Relaxed crystal structures

Mg4HfS6 (C2/m), relaxed in r2SCAN:
{"group": "C2/m", "cell": {"a": 6.442, "b": 10.897, "c": 6.387, "beta": 109.92}, "sites": [["S", "4i", 0.2587, 0, 0.7404], ["S", "8j", 0.2381, 0.3323, 0.7455], ["Mg", "4g", 0, 0.331, 0], ["Mg", "4h", 0, 0.1662, 0.5], ["Hf", "2d", 0, 0.5, 0.5]]}

Mg4ThS6 (Cmcm), relaxed in r2SCAN:
{"group": "Cmcm", "cell": {"a": 3.785, "b": 12.181, "c": 18.561}, "sites": [["Th", "4c", 0, 0.8415, 0.25], ["Mg", "8f", 0, 0.0958, 0.1233], ["Mg", "8f", 0, 0.3609, 0.0393], ["S", "4a", 0, 0, 0], ["S", "8f", 0, 0.7278, 0.0865], ["S", "4c", 0, 0.1751, 0.25], ["S", "8f", 0, 0.4511, 0.1607]]}

LuAgMg4S6 (Fddd), relaxed in r2SCAN:
{"group": "Fddd", "origin": 2, "cell": {"a": 7.451, "b": 10.686, "c": 22.492}, "sites": [["Lu", "8a", 0.125, 0.125, 0.125], ["Ag", "8b", 0.125, 0.125, 0.625], ["Mg", "16g", 0.125, 0.125, 0.2926], ["Mg", "16g", 0.125, 0.125, 0.4594], ["S", "16f", 0.125, 0.3714, 0.125], ["S", "32h", 0.3688, 0.1278, 0.2128]]}

LiLu2AgMg8S12 (F222), relaxed in r2SCAN:
{"group": "F222", "cell": {"a": 7.432, "b": 10.614, "c": 22.391}, "sites": [["Lu", "4a", 0, 0, 0], ["Lu", "4c", 0.25, 0.25, 0.25], ["Ag", "4b", 0, 0, 0.5], ["Li", "4d", 0.25, 0.25, 0.75], ["Mg", "8g", 0, 0, 0.1684], ["Mg", "8g", 0, 0, 0.3334], ["Mg", "8h", 0.25, 0.25, 0.0842], ["Mg", "8h", 0.25, 0.25, 0.9155], ["S", "8f", 0, 0.2471, 0], ["S", "8i", 0.25, -0.0003, 0.25], ["S", "16k", 0.244, -0.0013, 0.0882], ["S", "16k", 0.001, 0.2524, 0.1644]]}

AgMg4ScS6 (Fddd), relaxed in r2SCAN:
{"group": "Fddd", "origin": 2, "cell": {"a": 7.415, "b": 10.577, "c": 22.232}, "sites": [["Sc", "8a", 0.125, 0.125, 0.125], ["Ag", "8b", 0.125, 0.125, 0.625], ["Mg", "16g", 0.125, 0.125, 0.2927], ["Mg", "16g", 0.125, 0.125, 0.4593], ["S", "16f", 0.125, 0.3656, 0.125], ["S", "32h", 0.366, 0.1282, 0.2111]]}

Li3Lu6Ag3Mg20S32 (R32), relaxed in r2SCAN:
{"group": "R32", "cell": {"a": 14.959, "c": 18.319}, "sites": [["Ag", "9d", 0.25, 0, 0], ["Lu", "9d", 0.7507, 0, 0], ["Mg", "9d", 0.5009, 0, 0], ["Lu", "9e", 0.2507, 0, 0.5], ["Li", "9e", 0.7504, 0, 0.5], ["Mg", "9e", 0.5009, 0, 0.5], ["Mg", "3a", 0, 0, 0], ["Mg", "3b", 0, 0, 0.5], ["Mg", "18f", 0.0831, 0.1647, 0.1685], ["Mg", "18f", 0.1643, 0.0829, 0.333], ["S", "6c", 0, 0, 0.251], ["S", "18f", 0.3302, 0.1691, 0.4192], ["S", "18f", 0.1619, 0.0855, 0.0877], ["S", "18f", 0.8359, 0.9148, 0.4138], ["S", "18f", -0.0024, 0.7529, 0.252], ["S", "18f", 0.0026, 0.2445, 0.247]]}

LiLu2AgMg8S12 (C2), relaxed in r2SCAN:
{"group": "C2", "cell": {"a": 6.463, "b": 11.189, "c": 12.945, "beta": 109.55}, "sites": [["Ag", "2a", 0, 0.0004, 0], ["Lu", "2a", 0, 0.3332, 0], ["Mg", "2a", 0, 0.6672, 0], ["Li", "2b", 0, 0.0001, 0.5], ["Mg", "2b", 0, 0.3319, 0.5], ["Lu", "2b", 0, 0.6678, 0.5], ["Mg", "4c", 0.0017, 0.1658, 0.252], ["Mg", "4c", -0.0007, 0.5, 0.2516], ["Mg", "4c", 0.0026, 0.8344, 0.2518], ["S", "4c", 0.2581, 0.0025, 0.8678], ["S", "4c", 0.2444, 0.3259, 0.87], ["S", "4c", 0.2362, 0.6717, 0.8694], ["S", "4c", 0.2528, -0.0019, 0.3707], ["S", "4c", 0.2431, 0.3326, 0.3736], ["S", "4c", 0.2507, 0.67, 0.3743]]}

Mg5HgS6 (C2/c), relaxed in r2SCAN:
{"group": "C2/c", "cell": {"a": 6.442, "b": 11.185, "c": 12.867, "beta": 109.26}, "sites": [["Hg", "4e", 0, 0.3352, 0.25], ["Mg", "4e", 0, -0.0004, 0.25], ["Mg", "4e", 0, 0.6666, 0.25], ["Mg", "4b", 0, 0.5, 0], ["Mg", "8f", -0.0049, 0.1681, -0.0003], ["S", "8f", 0.2581, 0.333, 0.1233], ["S", "8f", 0.2409, 0.6612, 0.1202], ["S", "8f", 0.2412, 0.0067, 0.1225]]}

LiLu2AgMg8S12 (P1), relaxed in r2SCAN:
{"group": "P1", "cell": {"a": 6.451, "b": 6.462, "c": 12.926, "alpha": 80.44, "beta": 109.29, "gamma": 119.93}, "sites": [["Ag", "1a", -0.0058, -0.009, 0.003], ["Lu", "1a", 0.3308, 0.6666, -0.0031], ["Mg", "1a", 0.6631, 0.3296, -0.0024], ["Li", "1a", 0.5031, 0.0009, 0.2547], ["Lu", "1a", 0.8396, 0.6701, 0.2532], ["Mg", "1a", 0.1706, 0.3296, 0.2547], ["Mg", "1a", 0.0027, 0.0001, 0.5017], ["Mg", "1a", 0.3349, 0.6634, 0.5023], ["Mg", "1a", 0.6705, 0.3355, 0.5022], ["Mg", "1a", 0.4997, -0.0005, 0.7465], ["Mg", "1a", 0.8301, 0.6663, 0.746], ["Mg", "1a", 0.162, 0.3306, 0.7462], ["S", "1a", 0.7421, 0.0033, 0.1296], ["S", "1a", 0.0749, 0.6366, 0.1279], ["S", "1a", 0.4257, 0.34, 0.1271], ["S", "1a", 0.2548, 0.006, 0.3793], ["S", "1a", 0.5849, 0.66, 0.3814], ["S", "1a", 0.9282, 0.3364, 0.3818], ["S", "1a", 0.75, -0.0013, 0.6249], ["S", "1a", 0.0842, 0.6675, 0.6238], ["S", "1a", 0.4157, 0.3312, 0.6235], ["S", "1a", 0.2582, 0.0048, 0.8678], ["S", "1a", 0.568, 0.6505, 0.8665], ["S", "1a", 0.9064, 0.3416, 0.8663]]}

LiLu2AgMg8S12 (Pm), relaxed in r2SCAN:
{"group": "Pm", "cell": {"a": 6.477, "b": 3.755, "c": 18.945, "beta": 96.47}, "sites": [["S", "1a", 0, 0, 0], ["S", "1b", 0.5106, 0.5, -0.0109], ["Lu", "1a", 0.3689, 0, 0.0623], ["Mg", "1b", 0.857, 0.5, 0.0609], ["S", "1a", 0.7339, 0, 0.1552], ["S", "1b", 0.2359, 0.5, 0.1563], ["Mg", "1a", 0.0897, 0, 0.2301], ["Mg", "1b", 0.5936, 0.5, 0.2305], ["S", "1a", 0.4514, 0, 0.3133], ["S", "1b", 0.952, 0.5, 0.3127], ["Mg", "1a", 0.8103, 0, 0.388], ["Mg", "1b", 0.3096, 0.5, 0.3884], ["S", "1a", 0.1697, 0, 0.4712], ["S", "1b", 0.6704, 0.5, 0.4705], ["Mg", "1a", 0.5314, 0, 0.5456], ["Mg", "1b", 0.025, 0.5, 0.5467], ["S", "1a", 0.8843, 0, 0.6289], ["S", "1b", 0.3905, 0.5, 0.6271], ["Lu", "1a", 0.2501, 0, 0.7146], ["Mg", "1b", 0.7519, 0.5, 0.716], ["S", "1a", 0.6126, 0, 0.7888], ["S", "1b", 0.1106, 0.5, 0.7912], ["Ag", "1a", 0.9658, 0, 0.8734], ["Li", "1b", 0.4834, 0.5, 0.8635]]}

LiLu2AgMg8S12 (P2/m), relaxed in r2SCAN:
{"group": "P2/m", "cell": {"a": 6.449, "b": 3.752, "c": 18.428, "beta": 90.23}, "sites": [["Li", "1a", 0, 0, 0], ["Ag", "1e", 0.5, 0.5, 0], ["Lu", "2n", 0.1612, 0.5, 0.1681], ["Mg", "1c", 0, 0, 0.5], ["Mg", "1h", 0.5, 0.5, 0.5], ["Mg", "2m", 0.3342, 0, 0.8364], ["Mg", "2m", 0.3365, 0, 0.3378], ["Mg", "2n", 0.1722, 0.5, 0.6605], ["S", "2m", 0.0054, 0, 0.7405], ["S", "2m", 0.3299, 0, 0.0926], ["S", "2m", 0.334, 0, 0.5802], ["S", "2n", 0.166, 0.5, 0.4189], ["S", "2n", 0.1734, 0.5, 0.9083], ["S", "2n", 0.4982, 0.5, 0.7421]]}
